Relaxed structures from a DFT study of cyclo[CCCH2CCCHCHCH] adsorbed on Al/Ir-terminated IrAl(110)

They can include metastable forms and reference structures, such as a clean host or a free molecule. Learned potentials proposed many of the starting structures, and made any amorphous part.

A slab (Al32C8H5Ir32), relaxed in rev-vdW-DF2 with the first 32 atoms held:
77
Lattice="10.4141 0 0 -3.4714 9.8185 0 0 0 22.5" pbc="T T F"
Ir 0.868 1.227 6
Al 3.471 1.227 6
Ir 6.075 1.227 6
Al 8.678 1.227 6
Al 0 3.682 6
Ir 2.603 3.682 6
Al 5.207 3.682 6
Ir 7.81 3.682 6
Ir -0.868 6.136 6
Al 1.736 6.136 6
Ir 4.339 6.136 6
Al 6.943 6.136 6
Al -1.736 8.591 6
Ir 0.868 8.591 6
Al 3.471 8.591 6
Ir 6.075 8.591 6
Al 0 0 8.126
Ir 2.603 0 8.126
Al 5.207 0 8.126
Ir 7.81 0 8.126
Ir -0.868 2.455 8.126
Al 1.736 2.455 8.126
Ir 4.339 2.455 8.126
Al 6.943 2.455 8.126
Al -1.736 4.909 8.126
Ir 0.868 4.909 8.126
Al 3.471 4.909 8.126
Ir 6.075 4.909 8.126
Ir -2.603 7.364 8.126
Al 0 7.364 8.126
Ir 2.603 7.364 8.126
Al 5.207 7.364 8.126
Ir 0.843 1.213 10.203
Ir 6.045 1.258 10.226
Ir 2.611 3.708 10.201
Ir 7.841 3.654 10.236
Ir -0.833 6.118 10.235
Ir 4.344 6.139 10.203
Al 6.953 6.129 10.248
Ir 0.829 8.609 10.225
Ir 6.074 8.586 10.204
Al 3.473 1.226 10.273
Al 8.652 1.2 10.268
Al -0.006 3.687 10.286
Al 5.219 3.694 10.292
Al 1.753 6.171 10.266
Al -1.744 8.576 10.292
Al 3.458 8.601 10.251
Al 1.687 2.489 12.207
Ir 2.601 0.011 12.343
Ir 9.505 2.387 12.34
Ir 4.326 2.455 12.344
Ir 6.112 4.946 12.282
Ir 0.922 4.974 12.333
Ir 7.788 7.314 12.281
Ir 2.629 7.413 12.275
Ir 4.3 9.778 12.275
Al 5.199 0.004 12.534
Al 6.901 2.444 12.501
Al -1.715 4.894 12.469
Al 3.588 5.022 12.538
Al -0.004 7.406 12.5
Al 6.874 9.667 12.536
Al 5.205 7.364 12.609
C 1.701 1.087 13.902
C 0.375 1.557 13.869
C 3.007 2.943 13.904
C 2.113 4.03 13.872
C -0.367 2.389 14.79
C 1.093 4.436 14.818
C 2.662 1.798 14.888
H 3.53 1.187 15.152
H 9.17 1.926 15.252
C 0.025 3.652 15.278
H 1.238 5.414 15.286
H 2.142 2.163 15.79
H -0.65 4.123 15.998

A slab (Al32C8H5Ir32), relaxed in rev-vdW-DF2 with the first 32 atoms held:
77
Lattice="10.4141 0 0 -3.4714 9.8185 0 0 0 22.5" pbc="T T F"
Ir 0.868 1.227 6
Al 3.471 1.227 6
Ir 6.075 1.227 6
Al 8.678 1.227 6
Al 0 3.682 6
Ir 2.603 3.682 6
Al 5.207 3.682 6
Ir 7.81 3.682 6
Ir -0.868 6.136 6
Al 1.736 6.136 6
Ir 4.339 6.136 6
Al 6.943 6.136 6
Al -1.736 8.591 6
Ir 0.868 8.591 6
Al 3.471 8.591 6
Ir 6.075 8.591 6
Al 0 0 8.126
Ir 2.603 0 8.126
Al 5.207 0 8.126
Ir 7.81 0 8.126
Ir -0.868 2.455 8.126
Al 1.736 2.455 8.126
Ir 4.339 2.455 8.126
Al 6.943 2.455 8.126
Al -1.736 4.909 8.126
Ir 0.868 4.909 8.126
Al 3.471 4.909 8.126
Ir 6.075 4.909 8.126
Ir -2.603 7.364 8.126
Al 0 7.364 8.126
Ir 2.603 7.364 8.126
Al 5.207 7.364 8.126
Ir 0.864 1.224 10.205
Ir 6.035 1.249 10.239
Al 8.666 1.233 10.248
Ir 2.603 3.649 10.205
Ir 7.783 3.708 10.232
Ir -0.838 6.107 10.223
Ir 4.356 6.155 10.198
Ir 0.908 8.573 10.228
Ir 6.076 8.597 10.201
Al 3.454 1.192 10.273
Al -0.011 3.669 10.291
Al 5.217 3.682 10.286
Al 1.734 6.137 10.273
Al 6.969 6.165 10.26
Al -1.723 8.58 10.251
Al 3.479 8.607 10.292
Al 3.523 4.876 12.208
Ir 7.832 0.043 12.282
Ir 9.501 2.415 12.28
Ir 0.876 4.913 12.341
Ir 6.121 4.995 12.317
Ir 2.615 7.347 12.345
Ir -2.571 7.402 12.275
Ir -0.892 9.762 12.275
Ir 4.301 2.401 12.358
Al 1.606 2.332 12.531
Al 6.92 2.47 12.472
Al -1.696 4.919 12.501
Al 0.004 7.353 12.534
Al 5.27 7.502 12.543
Al 1.742 9.774 12.502
Al 6.941 9.812 12.607
C 3.038 3.306 13.861
C 2.177 4.419 13.897
C 4.829 5.739 13.882
C 3.519 6.251 13.909
C 4.103 2.844 14.719
C 5.499 4.928 14.89
C 2.538 5.554 14.887
H 1.679 6.178 15.149
H 3.954 1.86 15.171
C 5.138 3.65 15.281
H 6.355 5.395 15.385
H 3.047 5.176 15.789
H 5.785 3.154 16.011
